Relaxed structures from a DFT study of AsH3 adsorbed on amorphous Al2O3 with 7.2 OH per nm²

They can include metastable forms and reference structures, such as a clean host or a free molecule. Learned potentials proposed many of the starting structures, and made any amorphous part.

A slab (Al36AsH17O61), relaxed in r2SCAN+rVV10 with the first 52 atoms held:
115
Lattice="10.3634 0 0 -0.0736 10.699 0 0 0 29" pbc="T T F"
H 0.559 4.656 5
H 9.607 0.713 5.199
H 5.632 10.403 5.731
O 0.467 5.129 5.829
O 9.748 10.666 5.761
H 9.216 6.821 6.071
O 5.081 10.394 6.52
H 5.85 3.325 6.611
H 1.074 0.032 6.696
O 8.667 6.339 6.703
O 9.895 2.857 6.856
O 7.309 9.059 6.923
O 7.394 1.112 7.008
O 5.21 2.731 7.013
O 2.407 3.369 7.13
Al 9.449 4.684 7.081
Al 1.776 5.05 7.104
O 2.843 6.349 7.106
Al 8.641 10.293 7.097
O 1.708 0.529 7.281
Al 1.059 2.227 7.485
Al 5.694 1.061 7.626
O 7.882 4.029 7.639
O 9.609 8.793 7.656
Al 8.473 2.212 7.85
Al 5.698 9.097 7.78
Al 8.071 7.673 7.858
O 3.776 9.044 8.201
Al 3.864 3.176 8.336
O 0.419 4.942 8.326
O 9.387 0.712 8.424
Al 3.141 7.388 8.432
O 4.031 1.361 8.509
O 6.329 7.542 8.528
Al 2.936 10.63 8.5
O 5.972 10.427 8.972
Al 6.879 4.149 9.114
O 0.801 2.328 9.245
O 5.134 4.168 9.174
Al 10.305 8.272 9.16
O 1.593 7.613 9.329
O 9.011 7.104 9.36
O 7.605 2.534 9.503
O 2.728 4.054 9.619
Al 0.226 0.58 9.739
O 4.096 6.629 9.674
Al 0.954 4.024 9.782
O 1.936 10.629 9.955
O 7.274 5.504 10.122
Al 5.875 6.843 10.183
O 9.971 9.604 10.252
Al 4.009 4.947 10.604
Al 5.884 10.122 10.642
Al 8.892 5.934 10.701
O 10.055 4.547 10.953
Al 8.013 1.817 11.089
Al 1.99 7.267 11.083
O 9.742 1.327 11.211
O 6.369 8.45 11.193
O 4.386 10.535 11.502
O 6.887 0.552 11.577
O 2.476 5.648 11.568
O 5.235 5.971 11.62
O 0.271 7.421 11.664
Al 2.551 10.396 11.688
O 4.51 3.57 11.773
Al 10.095 9.121 11.895
O 2.735 8.533 12.064
O 7.629 3.121 12.182
O 2.306 1.426 12.325
O 8.612 5.926 12.51
O 0.877 10.224 12.533
Al 0.395 1.204 12.712
Al 3.49 2.587 12.833
Al 6.01 3.334 12.785
Al 9.673 4.364 12.809
Al 7.062 8.509 12.874
Al 5.345 0.235 13.044
O 8.813 8.612 12.951
O 0.298 2.915 13.336
Al 2.266 5.351 13.311
Al 5.129 6.141 13.324
O 5.068 1.912 13.499
O 0.548 5.514 13.536
Al 9.957 7.042 13.463
H 1.244 3.249 13.657
O 2.616 3.734 13.8
O 6.487 7.147 13.804
O 6.618 9.993 13.791
O 9.401 0.918 13.931
O 6.046 4.717 13.919
O 3.49 6.563 13.877
Al 2.848 8.331 13.932
O 3.886 9.986 13.91
Al 7.641 5.632 14.094
O 0.983 8.048 14.182
O 8.655 4.139 14.342
Al 8.043 10.648 14.665
Al 9.166 2.512 14.854
O 8.851 6.745 14.941
H 3.913 10.046 14.882
H 0.824 8.385 15.074
H 8.565 7.595 15.341
O 7.612 1.563 15.367
O 3.033 8.595 15.691
O 8.479 9.404 15.789
H 7.032 1.763 16.102
O 10.144 2.49 16.268
H 3.061 7.841 16.278
H 9.207 9.606 16.39
H 0.273 3.27 16.521
H 2.216 0.707 16.586
As 1.135 10.56 17.323
H 2.182 9.867 18.169
H 0.924 0.921 18.362

A slab (Al36AsH17O61), relaxed in r2SCAN+rVV10 with the first 52 atoms held:
115
Lattice="10.3634 0 0 -0.0736 10.699 0 0 0 29" pbc="T T F"
H 0.559 4.656 5
H 9.607 0.713 5.199
H 5.632 10.403 5.731
O 0.467 5.129 5.829
O 9.748 10.666 5.761
H 9.216 6.821 6.071
O 5.081 10.394 6.52
H 5.85 3.325 6.611
H 1.074 0.032 6.696
O 8.667 6.339 6.703
O 9.895 2.857 6.856
O 7.309 9.059 6.923
O 7.394 1.112 7.008
O 5.21 2.731 7.013
O 2.407 3.369 7.13
Al 9.449 4.684 7.081
Al 1.776 5.05 7.104
O 2.843 6.349 7.106
Al 8.641 10.293 7.097
O 1.708 0.529 7.281
Al 1.059 2.227 7.485
Al 5.694 1.061 7.626
O 7.882 4.029 7.639
O 9.609 8.793 7.656
Al 8.473 2.212 7.85
Al 5.698 9.097 7.78
Al 8.071 7.673 7.858
O 3.776 9.044 8.201
Al 3.864 3.176 8.336
O 0.419 4.942 8.326
O 9.387 0.712 8.424
Al 3.141 7.388 8.432
O 4.031 1.361 8.509
O 6.329 7.542 8.528
Al 2.936 10.63 8.5
O 5.972 10.427 8.972
Al 6.879 4.149 9.114
O 0.801 2.328 9.245
O 5.134 4.168 9.174
Al 10.305 8.272 9.16
O 1.593 7.613 9.329
O 9.011 7.104 9.36
O 7.605 2.534 9.503
O 2.728 4.054 9.619
Al 0.226 0.58 9.739
O 4.096 6.629 9.674
Al 0.954 4.024 9.782
O 1.936 10.629 9.955
O 7.274 5.504 10.122
Al 5.875 6.843 10.183
O 9.971 9.604 10.252
Al 4.009 4.947 10.604
Al 5.892 10.122 10.643
Al 8.887 5.938 10.714
O 10.048 4.545 10.954
Al 8.025 1.817 11.086
Al 1.991 7.265 11.08
O 9.75 1.327 11.213
O 6.373 8.447 11.195
O 4.391 10.533 11.501
O 6.89 0.56 11.576
O 2.478 5.647 11.566
O 5.234 5.972 11.616
O 0.266 7.42 11.658
Al 2.555 10.394 11.686
O 4.521 3.56 11.758
Al 10.096 9.124 11.897
O 2.741 8.53 12.058
O 7.664 3.123 12.189
O 2.311 1.427 12.326
O 8.601 5.927 12.533
O 0.884 10.222 12.531
Al 0.404 1.202 12.712
Al 3.501 2.587 12.828
Al 6.026 3.33 12.765
Al 9.635 4.354 12.812
Al 7.065 8.491 12.876
Al 5.349 0.231 13.042
O 8.814 8.629 12.96
Al 2.266 5.347 13.307
Al 5.14 6.133 13.319
O 0.29 2.909 13.355
Al 9.965 7.024 13.44
O 5.081 1.91 13.494
O 0.546 5.494 13.525
H 1.232 3.252 13.656
O 2.627 3.732 13.798
O 6.485 7.145 13.831
O 6.62 9.983 13.785
O 9.411 0.908 13.93
O 6.039 4.7 13.895
O 3.499 6.556 13.876
Al 2.858 8.325 13.926
O 3.89 9.981 13.909
Al 7.632 5.633 14.218
O 0.999 8.032 14.156
O 8.656 4.133 14.373
Al 8.05 10.638 14.642
Al 9.178 2.502 14.867
O 8.914 6.778 14.939
H 3.901 10.052 14.88
H 0.848 8.329 15.062
H 8.636 7.628 15.341
O 7.615 1.547 15.355
O 3.022 8.592 15.69
O 8.48 9.42 15.808
H 6.972 1.76 16.029
O 10.091 2.466 16.323
H 3.024 7.835 16.274
H 0.39 3.133 16.495
H 9.023 9.689 16.551
As 6.673 5.433 16.863
H 5.222 5.715 17.161
H 6.654 4.05 17.465
H 7.203 6.105 18.105

A slab (Al36AsH17O61), relaxed in r2SCAN+rVV10 with the first 52 atoms held:
115
Lattice="10.3634 0 0 -0.0736 10.699 0 0 0 29" pbc="T T F"
H 0.559 4.656 5
H 9.607 0.713 5.199
H 5.632 10.403 5.731
O 0.467 5.129 5.829
O 9.748 10.666 5.761
H 9.216 6.821 6.071
O 5.081 10.394 6.52
H 5.85 3.325 6.611
H 1.074 0.032 6.696
O 8.667 6.339 6.703
O 9.895 2.857 6.856
O 7.309 9.059 6.923
O 7.394 1.112 7.008
O 5.21 2.731 7.013
O 2.407 3.369 7.13
Al 9.449 4.684 7.081
Al 1.776 5.05 7.104
O 2.843 6.349 7.106
Al 8.641 10.293 7.097
O 1.708 0.529 7.281
Al 1.059 2.227 7.485
Al 5.694 1.061 7.626
O 7.882 4.029 7.639
O 9.609 8.793 7.656
Al 8.473 2.212 7.85
Al 5.698 9.097 7.78
Al 8.071 7.673 7.858
O 3.776 9.044 8.201
Al 3.864 3.176 8.336
O 0.419 4.942 8.326
O 9.387 0.712 8.424
Al 3.141 7.388 8.432
O 4.031 1.361 8.509
O 6.329 7.542 8.528
Al 2.936 10.63 8.5
O 5.972 10.427 8.972
Al 6.879 4.149 9.114
O 0.801 2.328 9.245
O 5.134 4.168 9.174
Al 10.305 8.272 9.16
O 1.593 7.613 9.329
O 9.011 7.104 9.36
O 7.605 2.534 9.503
O 2.728 4.054 9.619
Al 0.226 0.58 9.739
O 4.096 6.629 9.674
Al 0.954 4.024 9.782
O 1.936 10.629 9.955
O 7.274 5.504 10.122
Al 5.875 6.843 10.183
O 9.971 9.604 10.252
Al 4.009 4.947 10.604
Al 5.888 10.12 10.64
Al 8.892 5.935 10.7
O 10.054 4.547 10.953
Al 8.015 1.817 11.088
Al 1.986 7.268 11.082
O 9.744 1.327 11.217
O 6.374 8.448 11.191
O 4.389 10.536 11.492
O 6.889 0.552 11.576
O 2.475 5.65 11.568
O 5.234 5.971 11.621
O 0.263 7.421 11.66
Al 2.555 10.396 11.688
O 4.509 3.569 11.774
Al 10.097 9.124 11.898
O 2.732 8.533 12.06
O 7.631 3.122 12.182
O 2.31 1.428 12.322
O 8.61 5.93 12.51
O 0.88 10.226 12.533
Al 0.404 1.207 12.716
Al 3.491 2.587 12.843
Al 6.009 3.335 12.781
Al 9.673 4.364 12.808
Al 7.063 8.505 12.871
Al 5.351 0.234 13.035
O 8.815 8.621 12.963
O 0.3 2.918 13.339
Al 2.265 5.357 13.311
Al 5.125 6.142 13.325
O 5.074 1.909 13.497
O 0.545 5.515 13.534
Al 9.954 7.04 13.46
H 1.244 3.254 13.664
O 2.617 3.741 13.799
O 6.487 7.145 13.804
O 6.624 9.991 13.782
O 9.419 0.919 13.949
O 6.043 4.716 13.918
O 3.489 6.57 13.88
Al 2.846 8.336 13.933
O 3.899 9.968 13.891
Al 7.637 5.631 14.091
O 0.976 8.046 14.168
O 8.65 4.141 14.34
Al 8.046 10.648 14.653
Al 9.155 2.516 14.857
O 8.851 6.739 14.942
H 3.893 10.095 14.856
H 0.821 8.395 15.055
H 2.052 0.818 15.292
O 7.595 1.559 15.338
H 8.569 7.584 15.35
O 2.986 8.623 15.691
O 8.493 9.415 15.791
H 6.906 1.796 15.959
O 10.112 2.524 16.287
H 2.973 7.883 16.296
H 3.843 0.666 16.539
H 2.643 2.483 16.562
H 0.09 3.357 16.609
H 8.945 9.667 16.597
As 2.368 1.005 16.765

A slab (Al36AsH17O61), relaxed in r2SCAN+rVV10 with the first 52 atoms held:
115
Lattice="10.3634 0 0 -0.0736 10.699 0 0 0 29" pbc="T T F"
H 0.559 4.656 5
H 9.607 0.713 5.199
H 5.632 10.403 5.731
O 0.467 5.129 5.829
O 9.748 10.666 5.761
H 9.216 6.821 6.071
O 5.081 10.394 6.52
H 5.85 3.325 6.611
H 1.074 0.032 6.696
O 8.667 6.339 6.703
O 9.895 2.857 6.856
O 7.309 9.059 6.923
O 7.394 1.112 7.008
O 5.21 2.731 7.013
O 2.407 3.369 7.13
Al 9.449 4.684 7.081
Al 1.776 5.05 7.104
O 2.843 6.349 7.106
Al 8.641 10.293 7.097
O 1.708 0.529 7.281
Al 1.059 2.227 7.485
Al 5.694 1.061 7.626
O 7.882 4.029 7.639
O 9.609 8.793 7.656
Al 8.473 2.212 7.85
Al 5.698 9.097 7.78
Al 8.071 7.673 7.858
O 3.776 9.044 8.201
Al 3.864 3.176 8.336
O 0.419 4.942 8.326
O 9.387 0.712 8.424
Al 3.141 7.388 8.432
O 4.031 1.361 8.509
O 6.329 7.542 8.528
Al 2.936 10.63 8.5
O 5.972 10.427 8.972
Al 6.879 4.149 9.114
O 0.801 2.328 9.245
O 5.134 4.168 9.174
Al 10.305 8.272 9.16
O 1.593 7.613 9.329
O 9.011 7.104 9.36
O 7.605 2.534 9.503
O 2.728 4.054 9.619
Al 0.226 0.58 9.739
O 4.096 6.629 9.674
Al 0.954 4.024 9.782
O 1.936 10.629 9.955
O 7.274 5.504 10.122
Al 5.875 6.843 10.183
O 9.971 9.604 10.252
Al 4.009 4.947 10.604
Al 5.888 10.12 10.64
Al 8.892 5.935 10.7
O 10.054 4.547 10.952
Al 8.016 1.817 11.088
Al 1.986 7.267 11.082
O 9.744 1.327 11.217
O 6.373 8.448 11.19
O 4.389 10.536 11.493
O 6.89 0.552 11.575
O 2.475 5.65 11.568
O 5.234 5.971 11.621
O 0.264 7.42 11.66
Al 2.555 10.396 11.687
O 4.509 3.569 11.774
Al 10.097 9.123 11.898
O 2.732 8.533 12.06
O 7.632 3.121 12.182
O 2.31 1.427 12.323
O 8.61 5.929 12.509
O 0.88 10.225 12.533
Al 0.405 1.206 12.717
Al 3.492 2.586 12.843
Al 6.01 3.334 12.781
Al 9.673 4.363 12.808
Al 7.063 8.505 12.87
Al 5.35 0.233 13.036
O 8.815 8.621 12.963
O 0.3 2.918 13.34
Al 2.265 5.356 13.311
Al 5.125 6.141 13.325
O 5.074 1.909 13.497
O 0.545 5.514 13.534
Al 9.955 7.04 13.46
H 1.244 3.253 13.664
O 2.617 3.741 13.798
O 6.487 7.145 13.804
O 6.624 9.99 13.782
O 9.42 0.918 13.95
O 6.043 4.715 13.918
O 3.489 6.569 13.88
Al 2.846 8.335 13.933
O 3.9 9.966 13.892
Al 7.637 5.631 14.091
O 0.976 8.046 14.168
O 8.65 4.142 14.34
Al 8.046 10.648 14.652
Al 9.155 2.516 14.856
O 8.851 6.74 14.942
H 3.896 10.09 14.858
H 0.823 8.391 15.056
H 2.045 0.812 15.291
O 7.594 1.56 15.335
H 8.569 7.585 15.35
O 2.986 8.62 15.691
O 8.492 9.416 15.791
H 6.907 1.796 15.959
O 10.109 2.522 16.288
H 2.979 7.878 16.295
H 3.84 0.665 16.534
H 2.638 2.481 16.556
H 0.088 3.354 16.612
H 8.95 9.667 16.595
As 2.365 1.002 16.763
